Relaxed structures from a DFT study of the etch step *Hf + *OH + HBr(g) → *Hf-Br + H2O(g) (HBr turning OH into H2O) on hydroxylated monoclinic HfO2(-111), with 2.3 terminal OH, 2.3 bridging OH and 2.3 H2O per nm²

They can include metastable forms and reference structures, such as a clean host or a free molecule. Learned potentials proposed many of the starting structures, and made any amorphous part.

A slab (H24Hf36O84), relaxed in r2SCAN+rVV10 with the first 54 atoms held:
144
Lattice="11.8704 0 0 -4.9449 11.0328 0 0 0 27.5" pbc="T T F"
H 5.781 0.335 6.001
H 0.175 4.016 6.001
H 6.436 7.677 6
H 2.74 1.61 6.149
H 3.403 8.965 6.148
O 3.085 2.509 6.249
H 2.27 3.106 6.204
H 9.008 5.277 6.155
H 8.532 6.772 6.205
O 3.746 9.864 6.249
H 2.931 10.46 6.204
O -2.521 6.178 6.25
O 6.57 0.337 6.549
O 7.226 7.679 6.548
O 0.965 4.016 6.55
H 7.351 2.435 6.778
H 1.745 6.111 6.779
H -3.86 9.795 6.774
O 7.866 3.129 7.224
O 2.26 6.805 7.224
O -3.345 10.486 7.223
O 10.631 0.476 7.784
O 5.025 4.154 7.785
O -0.58 7.831 7.784
O 4.208 0.469 7.934
O -1.397 4.146 7.936
O 4.867 7.824 7.935
Hf 9.511 2.274 8.338
Hf 3.906 5.952 8.338
Hf -1.699 9.63 8.337
Hf 3.778 2.548 8.42
Hf -1.828 6.225 8.42
Hf 4.438 9.903 8.42
O 8.237 0.675 8.486
O 2.632 4.353 8.487
O -2.974 8.031 8.483
Hf 6.253 0.118 8.597
O 1.75 1.951 8.561
Hf 0.649 3.796 8.598
O 8.016 5.628 8.565
Hf 6.913 7.473 8.598
O 2.41 9.307 8.561
Hf 0.501 0.396 8.899
Hf 6.766 4.074 8.9
Hf 1.161 7.751 8.899
O 5.815 2.093 9.198
O 0.21 5.771 9.199
O 6.476 9.449 9.198
O -0.583 2.231 9.48
O 5.682 5.909 9.48
O 0.077 9.586 9.479
O 8.479 3.11 9.806
O 2.873 6.789 9.806
O -2.731 10.466 9.805
O 3.738 2.848 10.46
O -1.867 6.527 10.46
O 4.399 10.204 10.46
O 6.619 0.161 10.839
O 1.014 3.839 10.839
O 7.279 7.517 10.839
O 0.205 0.293 11.022
O 6.47 3.97 11.022
O 0.865 7.648 11.022
Hf 5.462 1.994 11.361
Hf -0.144 5.672 11.361
Hf 6.122 9.35 11.361
O 4.205 0.414 11.604
Hf -0.264 2.293 11.618
O -1.4 4.092 11.604
Hf 6.001 5.97 11.618
O 4.866 7.769 11.604
Hf 0.396 9.648 11.618
O 9.647 1.683 11.815
Hf 8.51 3.485 11.81
O 4.042 5.361 11.815
Hf 2.904 7.163 11.81
O -1.563 9.039 11.815
Hf -2.701 10.84 11.81
Hf 8.393 0.101 12.04
Hf 2.788 3.779 12.04
Hf -2.817 7.456 12.04
O 1.772 1.805 12.398
O 8.037 5.483 12.398
O 2.432 9.16 12.398
O 7.233 1.937 12.573
O 1.627 5.615 12.573
O -3.978 9.293 12.573
O 4.513 2.925 12.942
O -1.092 6.603 12.942
O 5.173 10.279 12.942
O -0.245 2.647 13.631
O 6.02 6.324 13.631
O 0.415 10.002 13.631
O 8.835 3.544 13.942
O 3.23 7.221 13.943
O -2.376 10.898 13.943
O 8.038 0 14.191
O 2.433 3.678 14.191
O -3.172 7.355 14.192
Hf 1.482 1.701 14.526
Hf 7.747 5.379 14.526
Hf 2.143 9.057 14.526
Hf 7.597 1.968 14.804
Hf 1.991 5.646 14.804
Hf -3.613 9.323 14.804
O 0.237 0.142 14.862
O 5.61 1.415 14.91
O 6.502 3.82 14.862
O 0.005 5.093 14.909
O 0.898 7.497 14.863
O 6.271 8.77 14.911
Hf 4.471 3.226 14.977
Hf -1.134 6.904 14.977
Hf 5.132 10.581 14.977
Hf -1.27 3.502 15.098
Hf 4.995 7.18 15.098
Hf -0.61 10.858 15.098
O 9.64 1.623 15.481
O 4.035 5.3 15.48
O -1.57 8.977 15.48
O 3.223 1.626 15.636
O 9.488 5.303 15.636
O 3.883 8.98 15.636
O 0.387 2.656 16.198
O 6.651 6.331 16.199
O 1.047 10.01 16.199
H 0.902 3.357 16.636
H 7.166 7.03 16.639
H 1.562 10.711 16.637
O 7.272 1.717 16.851
O 1.667 5.39 16.851
O -3.937 9.075 16.852
H 5.968 2.645 17.201
O 5.158 3.247 17.158
H 0.361 6.319 17.201
O -0.446 6.923 17.158
H 6.628 10 17.201
O 5.818 10.601 17.158
H 11.112 0.465 17.266
H 5.51 4.143 17.264
H -0.093 7.818 17.265
H 8.063 1.715 17.398
H 2.458 5.388 17.397
H -3.147 9.073 17.399

A slab (BrH23Hf36O83), relaxed in r2SCAN+rVV10 with the first 54 atoms held:
143
Lattice="11.8704 0 0 -4.9449 11.0328 0 0 0 27.5" pbc="T T F"
H 5.781 0.335 6.001
H 0.175 4.016 6.001
H 6.436 7.677 6
H 2.74 1.61 6.149
H 3.403 8.965 6.148
O 3.085 2.509 6.249
H 2.27 3.106 6.204
H 9.008 5.277 6.155
H 8.532 6.772 6.205
O 3.746 9.864 6.249
H 2.931 10.46 6.204
O -2.521 6.178 6.25
O 6.57 0.337 6.549
O 7.226 7.679 6.548
O 0.965 4.016 6.55
H 7.351 2.435 6.778
H 1.745 6.111 6.779
H -3.86 9.795 6.774
O 7.866 3.129 7.224
O 2.26 6.805 7.224
O -3.345 10.486 7.223
O 10.631 0.476 7.784
O 5.025 4.154 7.785
O -0.58 7.831 7.784
O 4.208 0.469 7.934
O -1.397 4.146 7.936
O 4.867 7.824 7.935
Hf 9.511 2.274 8.338
Hf 3.906 5.952 8.338
Hf -1.699 9.63 8.337
Hf 3.778 2.548 8.42
Hf -1.828 6.225 8.42
Hf 4.438 9.903 8.42
O 8.237 0.675 8.486
O 2.632 4.353 8.487
O -2.974 8.031 8.483
Hf 6.253 0.118 8.597
O 1.75 1.951 8.561
Hf 0.649 3.796 8.598
O 8.016 5.628 8.565
Hf 6.913 7.473 8.598
O 2.41 9.307 8.561
Hf 0.501 0.396 8.899
Hf 6.766 4.074 8.9
Hf 1.161 7.751 8.899
O 5.815 2.093 9.198
O 0.21 5.771 9.199
O 6.476 9.449 9.198
O -0.583 2.231 9.48
O 5.682 5.909 9.48
O 0.077 9.586 9.479
O 8.479 3.11 9.806
O 2.873 6.789 9.806
O -2.731 10.466 9.805
O 3.744 2.838 10.452
O -1.865 6.522 10.47
O 4.397 10.211 10.453
O 6.619 0.16 10.835
O 7.284 7.509 10.844
O 1.011 3.862 10.851
O 0.196 0.296 11.026
O 6.468 3.971 11.023
O 0.866 7.643 11.02
Hf 5.474 1.985 11.357
Hf -0.161 5.675 11.351
Hf 6.128 9.359 11.354
O 4.208 0.409 11.605
O -1.408 4.095 11.598
Hf 5.996 5.968 11.62
O 4.867 7.769 11.566
Hf 0.392 9.648 11.618
Hf -0.272 2.308 11.665
O 9.654 1.683 11.847
Hf 8.512 3.483 11.827
O 4.026 5.366 11.818
Hf 2.922 7.196 11.787
O -1.563 9.027 11.81
Hf -2.705 10.838 11.807
Hf 8.391 0.097 12.039
Hf 2.804 3.755 12.014
Hf -2.822 7.461 12.053
O 1.767 1.805 12.366
O 8.027 5.484 12.401
O 2.421 9.17 12.385
O 7.237 1.936 12.564
O 1.62 5.631 12.597
O -3.977 9.29 12.554
O 4.515 2.909 12.927
O 5.146 10.239 12.932
O -1.054 6.589 12.981
O 5.974 6.323 13.637
O 0.404 9.966 13.637
O -0.221 2.728 13.681
O 3.228 7.257 13.901
O -2.364 10.893 13.928
O 8.837 3.551 13.982
O 2.456 3.668 14.15
O -3.188 7.376 14.172
O 3.067 11.023 14.184
Hf 1.481 1.687 14.498
Hf 7.735 5.382 14.51
Hf 2.144 9.072 14.539
Hf 1.98 5.653 14.636
O 0.217 0.112 14.73
Hf 7.607 1.978 14.797
O 6.465 3.834 14.81
Hf -3.622 9.329 14.801
O 5.605 1.421 14.899
Hf 4.462 3.209 14.972
Hf -1.117 6.941 15.005
O 0.939 7.482 15.023
O 6.27 8.749 14.951
Hf 5.131 10.59 14.965
Hf 4.968 7.192 15.118
Hf -0.608 10.858 15.101
O 0.121 5.106 15.209
Hf -1.275 3.509 15.274
O 9.642 1.58 15.391
O -2.365 5.367 15.529
O -1.558 8.974 15.451
O 3.226 1.615 15.623
O 3.842 5.355 15.559
O 3.873 8.977 15.64
O 0.461 2.497 16.131
O 6.607 6.288 16.199
O 1.065 10.05 16.192
H 1.579 10.738 16.646
H 7.119 6.939 16.703
O 7.297 1.858 16.838
O -3.883 9.256 16.853
H 0.752 2.727 17.015
O 5.145 3.26 17.123
O 5.794 10.642 17.126
H 6.003 2.706 17.153
H 6.661 10.134 17.2
H 10.929 0.534 17.339
H 5.424 4.17 17.299
O -1.019 6.847 17.298
H 8.065 2.028 17.398
H -3.088 9.209 17.39
H -1.16 5.932 17.63
H -0.258 7.223 17.752
Br 10.191 3.639 18.013

A slab (BrH23Hf36O83), relaxed in r2SCAN+rVV10 with the first 54 atoms held:
143
Lattice="11.8704 0 0 -4.9449 11.0328 0 0 0 27.5" pbc="T T F"
H 5.781 0.335 6.001
H 0.175 4.016 6.001
H 6.436 7.677 6
H 2.74 1.61 6.149
H 3.403 8.965 6.148
O 3.085 2.509 6.249
H 2.27 3.106 6.204
H 9.008 5.277 6.155
H 8.532 6.772 6.205
O 3.746 9.864 6.249
H 2.931 10.46 6.204
O -2.521 6.178 6.25
O 6.57 0.337 6.549
O 7.226 7.679 6.548
O 0.965 4.016 6.55
H 7.351 2.435 6.778
H 1.745 6.111 6.779
H -3.86 9.795 6.774
O 7.866 3.129 7.224
O 2.26 6.805 7.224
O -3.345 10.486 7.223
O 10.631 0.476 7.784
O 5.025 4.154 7.785
O -0.58 7.831 7.784
O 4.208 0.469 7.934
O -1.397 4.146 7.936
O 4.867 7.824 7.935
Hf 9.511 2.274 8.338
Hf 3.906 5.952 8.338
Hf -1.699 9.63 8.337
Hf 3.778 2.548 8.42
Hf -1.828 6.225 8.42
Hf 4.438 9.903 8.42
O 8.237 0.675 8.486
O 2.632 4.353 8.487
O -2.974 8.031 8.483
Hf 6.253 0.118 8.597
O 1.75 1.951 8.561
Hf 0.649 3.796 8.598
O 8.016 5.628 8.565
Hf 6.913 7.473 8.598
O 2.41 9.307 8.561
Hf 0.501 0.396 8.899
Hf 6.766 4.074 8.9
Hf 1.161 7.751 8.899
O 5.815 2.093 9.198
O 0.21 5.771 9.199
O 6.476 9.449 9.198
O -0.583 2.231 9.48
O 5.682 5.909 9.48
O 0.077 9.586 9.479
O 8.479 3.11 9.806
O 2.873 6.789 9.806
O -2.731 10.466 9.805
O 3.736 2.845 10.462
O -1.863 6.523 10.464
O 4.398 10.205 10.456
O 6.616 0.163 10.837
O 1.016 3.853 10.846
O 7.281 7.513 10.84
O 0.202 0.292 11.02
O 6.468 3.97 11.022
O 0.867 7.641 11.025
Hf 5.461 1.993 11.363
Hf -0.146 5.673 11.361
Hf 6.122 9.351 11.359
O 4.206 0.412 11.613
Hf -0.266 2.295 11.619
O -1.402 4.093 11.595
Hf 6 5.969 11.621
O 4.864 7.77 11.594
Hf 0.396 9.646 11.617
O 9.65 1.685 11.823
Hf 8.509 3.488 11.813
O 4.034 5.364 11.815
Hf 2.91 7.173 11.808
O -1.564 9.032 11.813
Hf -2.703 10.839 11.808
Hf 8.392 0.1 12.037
Hf 2.792 3.772 12.046
Hf -2.82 7.452 12.045
O 1.764 1.805 12.39
O 8.035 5.481 12.401
O 2.43 9.165 12.391
O 7.233 1.939 12.57
O 1.627 5.619 12.614
O -3.976 9.29 12.566
O 4.51 2.929 12.943
O 5.166 10.275 12.934
O -1.081 6.59 12.956
O -0.242 2.681 13.629
O 6.022 6.333 13.627
O 0.41 9.968 13.63
O 8.827 3.546 13.946
O 3.217 7.248 13.936
O -2.379 10.906 13.934
O 2.413 3.661 14.195
O -3.172 7.354 14.188
O 3.088 11.027 14.185
Hf 1.479 1.698 14.525
Hf 7.737 5.381 14.539
Hf 2.14 9.058 14.535
O 0.224 0.139 14.814
Hf 7.587 1.965 14.798
Hf 2.002 5.649 14.764
Hf -3.618 9.326 14.794
O 5.603 1.402 14.858
O 6.499 3.811 14.904
O 0.91 7.48 14.934
O 6.266 8.777 14.899
Hf 4.474 3.237 14.985
O 0.035 5.094 15.009
Hf -1.136 6.906 14.986
Hf 5.127 10.582 14.971
Hf -1.274 3.496 15.106
Hf 4.997 7.184 15.107
Hf -0.613 10.86 15.082
O 4.032 5.295 15.358
O -1.572 8.982 15.449
O 9.625 1.627 15.47
O -2.377 5.306 15.629
O 3.884 8.986 15.638
O 3.211 1.619 15.65
O 0.342 2.569 16.202
O 6.665 6.366 16.171
O 1.032 10.021 16.2
H 7.172 7.052 16.639
H 1.551 10.728 16.627
H 0.858 3.203 16.735
O 7.244 1.639 16.837
O -3.928 9.112 16.84
O 5.116 3.099 17.148
O 5.833 10.652 17.136
H 11.137 0.517 17.208
H 5.953 2.533 17.2
O -0.67 7.115 17.216
H -0.229 7.978 17.249
H 6.635 10.045 17.196
H 8.027 1.653 17.395
H -3.141 9.078 17.391
Br 1.888 5.248 17.533
H 0.023 6.469 17.495
H 4.464 2.738 17.757

A slab (BrH23Hf36O83), relaxed in r2SCAN+rVV10 with the first 54 atoms held:
143
Lattice="11.8704 0 0 -4.9449 11.0328 0 0 0 27.5" pbc="T T F"
H 5.78 0.34 6
H 0.18 4.02 6
H 6.44 7.68 6
H 2.74 1.61 6.15
H 2.27 3.11 6.2
H 9.01 5.28 6.15
H 8.53 6.77 6.2
H 3.4 8.96 6.15
H 2.93 10.46 6.2
O 3.08 2.51 6.25
O -2.52 6.18 6.25
O 3.75 9.86 6.25
O 6.57 0.34 6.55
O 0.96 4.02 6.55
O 7.23 7.68 6.55
H 7.35 2.44 6.78
H 1.75 6.11 6.78
H -3.86 9.79 6.77
O 7.87 3.13 7.22
O 2.26 6.81 7.22
O -3.34 10.49 7.22
O 10.63 0.48 7.78
O 5.03 4.15 7.78
O -0.58 7.83 7.78
O 4.21 0.47 7.93
O -1.4 4.15 7.94
O 4.87 7.82 7.94
Hf 9.51 2.27 8.34
Hf 3.91 5.95 8.34
Hf -1.7 9.63 8.34
Hf 3.78 2.55 8.42
Hf -1.83 6.22 8.42
Hf 4.44 9.9 8.42
O 8.24 0.68 8.49
O 2.63 4.35 8.49
O -2.97 8.03 8.48
Hf 6.25 0.12 8.6
O 1.75 1.95 8.56
Hf 0.65 3.8 8.6
O 8.02 5.63 8.57
Hf 6.91 7.47 8.6
O 2.41 9.31 8.56
Hf 0.5 0.4 8.9
Hf 6.77 4.07 8.9
Hf 1.16 7.75 8.9
O 5.82 2.09 9.2
O 0.21 5.77 9.2
O 6.48 9.45 9.2
O -0.58 2.23 9.48
O 5.68 5.91 9.48
O 0.08 9.59 9.48
O 8.48 3.11 9.81
O 2.87 6.79 9.81
O -2.73 10.47 9.81
O 3.741 2.852 10.46
O -1.861 6.528 10.466
O 4.4 10.208 10.457
O 6.619 0.163 10.84
O 1.019 3.854 10.847
O 7.281 7.513 10.839
O 0.202 0.294 11.023
O 6.469 3.972 11.022
O 0.866 7.644 11.027
Hf 5.464 1.993 11.363
Hf -0.146 5.674 11.363
Hf 6.123 9.352 11.36
O 4.206 0.413 11.605
Hf -0.265 2.297 11.619
O -1.401 4.093 11.591
Hf 6.001 5.971 11.622
O 4.863 7.77 11.592
Hf 0.397 9.649 11.621
O 9.652 1.685 11.829
Hf 8.51 3.488 11.815
O 4.037 5.365 11.824
Hf 2.909 7.173 11.811
O -1.561 9.034 11.82
Hf -2.702 10.841 11.811
Hf 8.393 0.102 12.042
Hf 2.793 3.774 12.045
Hf -2.817 7.455 12.045
O 1.766 1.808 12.389
O 8.038 5.483 12.398
O 2.431 9.165 12.397
O 7.234 1.94 12.571
O 1.628 5.621 12.614
O -3.977 9.289 12.566
O 4.506 2.917 12.941
O 5.164 10.27 12.939
O -1.085 6.585 12.958
O -0.235 2.693 13.629
O 6.033 6.354 13.625
O 0.419 9.998 13.632
O 8.842 3.551 13.946
O 3.223 7.245 13.941
O -2.376 10.904 13.933
O 8.035 0.004 14.193
O 2.418 3.671 14.196
O -3.169 7.358 14.192
Hf 1.482 1.7 14.522
Hf 7.746 5.384 14.528
Hf 2.142 9.065 14.537
O 0.228 0.141 14.811
Hf 7.597 1.978 14.806
O 6.499 3.825 14.845
Hf 2.007 5.654 14.773
Hf -3.613 9.329 14.797
O 5.615 1.416 14.91
O 0.908 7.488 14.914
O 6.272 8.776 14.916
Hf 4.469 3.229 14.979
O 0.042 5.102 15.021
Hf -1.133 6.911 14.988
Hf 5.131 10.588 14.974
Hf -1.264 3.501 15.111
Hf 4.998 7.191 15.102
Hf -0.613 10.868 15.093
O 4.049 5.294 15.377
O -1.567 8.989 15.449
O 9.641 1.629 15.468
O 3.216 1.618 15.627
O -2.375 5.308 15.632
O 3.885 8.992 15.637
O 0.356 2.576 16.202
O 6.649 6.337 16.193
O 1.032 10.011 16.205
H 7.162 7.026 16.649
H 0.881 3.191 16.746
H 1.546 10.699 16.662
O -3.921 9.117 16.844
O 7.283 1.764 16.852
O 5.11 3.197 17.148
O 5.839 10.65 17.138
H 11.14 0.514 17.222
H 5.967 2.668 17.199
O -0.675 7.137 17.213
H -0.258 8.012 17.246
H 6.644 10.044 17.196
H 8.067 1.758 17.407
H 5.322 4.1 17.417
H -3.136 9.098 17.398
Br 1.903 5.337 17.532
H 0.036 6.509 17.495

A slab (BrH23Hf36O83), relaxed in r2SCAN+rVV10 with the first 54 atoms held:
143
Lattice="11.8704 0 0 -4.9449 11.0328 0 0 0 27.5" pbc="T T F"
H 5.78 0.34 6
H 0.18 4.02 6
H 6.44 7.68 6
H 2.74 1.61 6.15
H 2.27 3.11 6.2
H 9.01 5.28 6.15
H 8.53 6.77 6.2
H 3.4 8.96 6.15
H 2.93 10.46 6.2
O 3.08 2.51 6.25
O -2.52 6.18 6.25
O 3.75 9.86 6.25
O 6.57 0.34 6.55
O 0.96 4.02 6.55
O 7.23 7.68 6.55
H 7.35 2.44 6.78
H 1.75 6.11 6.78
H -3.86 9.79 6.77
O 7.87 3.13 7.22
O 2.26 6.81 7.22
O -3.34 10.49 7.22
O 10.63 0.48 7.78
O 5.03 4.15 7.78
O -0.58 7.83 7.78
O 4.21 0.47 7.93
O -1.4 4.15 7.94
O 4.87 7.82 7.94
Hf 9.51 2.27 8.34
Hf 3.91 5.95 8.34
Hf -1.7 9.63 8.34
Hf 3.78 2.55 8.42
Hf -1.83 6.22 8.42
Hf 4.44 9.9 8.42
O 8.24 0.68 8.49
O 2.63 4.35 8.49
O -2.97 8.03 8.48
Hf 6.25 0.12 8.6
O 1.75 1.95 8.56
Hf 0.65 3.8 8.6
O 8.02 5.63 8.57
Hf 6.91 7.47 8.6
O 2.41 9.31 8.56
Hf 0.5 0.4 8.9
Hf 6.77 4.07 8.9
Hf 1.16 7.75 8.9
O 5.82 2.09 9.2
O 0.21 5.77 9.2
O 6.48 9.45 9.2
O -0.58 2.23 9.48
O 5.68 5.91 9.48
O 0.08 9.59 9.48
O 8.48 3.11 9.81
O 2.87 6.79 9.81
O -2.73 10.47 9.81
O 3.746 2.862 10.458
O -1.865 6.536 10.462
O 4.399 10.197 10.458
O 6.62 0.163 10.839
O 1.017 3.844 10.839
O 7.277 7.511 10.847
O 0.203 0.292 11.025
O 6.472 3.979 11.023
O 0.861 7.651 11.022
Hf 5.462 1.997 11.362
Hf -0.146 5.674 11.36
Hf 6.125 9.35 11.364
O 4.204 0.419 11.595
Hf -0.259 2.295 11.616
O -1.401 4.09 11.584
Hf 5.999 5.977 11.645
O 4.87 7.762 11.618
Hf 0.395 9.655 11.62
O 9.655 1.676 11.824
Hf 8.514 3.476 11.799
O 4.049 5.37 11.841
Hf 2.899 7.17 11.809
O -1.56 9.042 11.822
Hf -2.703 10.845 11.811
Hf 8.394 0.096 12.038
Hf 2.789 3.783 12.042
Hf -2.812 7.466 12.046
O 1.78 1.81 12.388
O 8.042 5.479 12.391
O 2.421 9.164 12.395
O 7.235 1.941 12.568
O 1.632 5.624 12.57
O -3.974 9.292 12.57
O 4.517 2.93 12.939
O -1.1 6.59 12.945
O 5.15 10.235 12.942
O -0.225 2.692 13.615
O 0.412 10.029 13.632
O 6.065 6.351 13.7
O 8.85 3.548 13.922
O 3.234 7.247 13.942
O -2.368 10.905 13.942
O 8.039 0.012 14.184
O 2.433 3.681 14.186
O -3.18 7.352 14.207
Hf 1.484 1.703 14.515
Hf 7.809 5.349 14.479
Hf 2.127 9.079 14.524
O 0.196 0.161 14.699
Hf 7.592 1.972 14.802
Hf 1.996 5.651 14.805
O 0.901 7.504 14.838
Hf -3.604 9.354 14.811
O 5.609 1.42 14.905
O 6.52 3.831 14.852
O 0.028 5.092 14.933
Hf 4.474 3.237 14.973
Hf -1.123 6.91 14.979
O 6.296 8.773 15.007
Hf 5.136 10.603 14.977
Hf -1.254 3.507 15.094
Hf 4.946 7.225 15.103
Hf -0.62 10.867 15.114
O 4.037 5.313 15.441
O -1.547 8.943 15.437
O 9.635 1.643 15.464
O 3.227 1.641 15.62
O -2.359 5.281 15.619
O 3.869 9.005 15.633
O 0.378 2.623 16.195
O 1.042 10.02 16.203
H 1.559 10.721 16.64
H 0.905 3.287 16.669
O 7.267 1.689 16.843
O -3.69 9.864 16.804
O 1.702 5.45 16.856
Br 6.698 6.331 16.987
O 5.137 3.223 17.147
O 5.834 10.765 17.113
H 10.952 0.68 17.21
H 5.938 2.616 17.196
H 0.385 6.34 17.2
O -0.439 6.923 17.153
H 6.766 10.342 17.152
H 5.491 4.112 17.319
H -0.117 7.825 17.288
H 8.049 1.696 17.401
H 2.492 5.46 17.405
H -3.128 9.403 17.43

A slab (BrH23Hf36O83), relaxed in r2SCAN+rVV10 with the first 54 atoms held:
143
Lattice="11.8704 0 0 -4.9449 11.0328 0 0 0 27.5" pbc="T T F"
H 5.781 0.335 6.001
H 0.175 4.016 6.001
H 6.436 7.677 6
H 2.74 1.61 6.149
H 3.403 8.965 6.148
O 3.085 2.509 6.249
H 2.27 3.106 6.204
H 9.008 5.277 6.155
H 8.532 6.772 6.205
O 3.746 9.864 6.249
H 2.931 10.46 6.204
O -2.521 6.178 6.25
O 6.57 0.337 6.549
O 7.226 7.679 6.548
O 0.965 4.016 6.55
H 7.351 2.435 6.778
H 1.745 6.111 6.779
H -3.86 9.795 6.774
O 7.866 3.129 7.224
O 2.26 6.805 7.224
O -3.345 10.486 7.223
O 10.631 0.476 7.784
O 5.025 4.154 7.785
O -0.58 7.831 7.784
O 4.208 0.469 7.934
O -1.397 4.146 7.936
O 4.867 7.824 7.935
Hf 9.511 2.274 8.338
Hf 3.906 5.952 8.338
Hf -1.699 9.63 8.337
Hf 3.778 2.548 8.42
Hf -1.828 6.225 8.42
Hf 4.438 9.903 8.42
O 8.237 0.675 8.486
O 2.632 4.353 8.487
O -2.974 8.031 8.483
Hf 6.253 0.118 8.597
O 1.75 1.951 8.561
Hf 0.649 3.796 8.598
O 8.016 5.628 8.565
Hf 6.913 7.473 8.598
O 2.41 9.307 8.561
Hf 0.501 0.396 8.899
Hf 6.766 4.074 8.9
Hf 1.161 7.751 8.899
O 5.815 2.093 9.198
O 0.21 5.771 9.199
O 6.476 9.449 9.198
O -0.583 2.231 9.48
O 5.682 5.909 9.48
O 0.077 9.586 9.479
O 8.479 3.11 9.806
O 2.873 6.789 9.806
O -2.731 10.466 9.805
O 3.744 2.837 10.452
O -1.865 6.522 10.47
O 4.397 10.211 10.453
O 6.619 0.16 10.834
O 7.284 7.51 10.844
O 1.011 3.861 10.851
O 0.196 0.296 11.026
O 6.468 3.971 11.023
O 0.866 7.643 11.02
Hf 5.474 1.985 11.357
Hf -0.161 5.675 11.352
Hf 6.128 9.359 11.354
O 4.209 0.409 11.605
O -1.408 4.095 11.599
Hf 5.996 5.968 11.62
O 4.867 7.769 11.567
Hf 0.392 9.648 11.618
Hf -0.271 2.308 11.665
O 9.654 1.684 11.846
Hf 8.512 3.482 11.827
O 4.026 5.366 11.817
Hf 2.922 7.196 11.787
O -1.563 9.027 11.809
Hf -2.705 10.838 11.807
Hf 8.391 0.097 12.04
Hf 2.804 3.755 12.013
Hf -2.822 7.46 12.053
O 1.767 1.805 12.366
O 8.027 5.484 12.401
O 2.422 9.17 12.385
O 7.237 1.936 12.564
O 1.62 5.631 12.597
O -3.978 9.29 12.554
O 4.516 2.909 12.927
O 5.146 10.241 12.932
O -1.054 6.589 12.98
O 5.973 6.321 13.637
O 0.404 9.965 13.637
O -0.221 2.727 13.681
O 3.228 7.256 13.901
O -2.364 10.893 13.928
O 8.837 3.55 13.982
O 2.457 3.668 14.15
O -3.188 7.375 14.171
O 3.067 11.022 14.184
Hf 1.481 1.687 14.499
Hf 7.734 5.382 14.51
Hf 2.144 9.072 14.538
Hf 1.979 5.652 14.636
O 0.218 0.112 14.735
Hf 7.607 1.978 14.797
O 6.465 3.834 14.81
Hf -3.621 9.328 14.801
O 5.606 1.421 14.899
O 6.269 8.748 14.948
Hf 4.462 3.209 14.972
Hf -1.118 6.94 15.005
O 0.939 7.482 15.023
Hf 5.13 10.589 14.965
Hf 4.968 7.192 15.118
Hf -0.608 10.858 15.101
O 0.119 5.107 15.206
Hf -1.275 3.508 15.274
O 9.643 1.58 15.392
O -2.365 5.366 15.529
O -1.558 8.974 15.452
O 3.226 1.614 15.623
O 3.842 5.354 15.559
O 3.873 8.976 15.64
O 0.464 2.502 16.129
O 6.608 6.29 16.199
O 1.064 10.048 16.192
H 1.578 10.734 16.648
H 7.12 6.946 16.698
O 7.299 1.861 16.838
O -3.887 9.242 16.852
H 0.746 2.718 17.02
O 5.144 3.26 17.123
O 5.792 10.633 17.128
H 6.003 2.708 17.154
H 6.659 10.124 17.2
H 10.926 0.523 17.349
H 5.42 4.17 17.3
O -1.018 6.847 17.298
H 8.068 2.03 17.398
H -3.091 9.195 17.389
H -1.158 5.932 17.631
H -0.257 7.224 17.751
Br 10.195 3.636 18.015
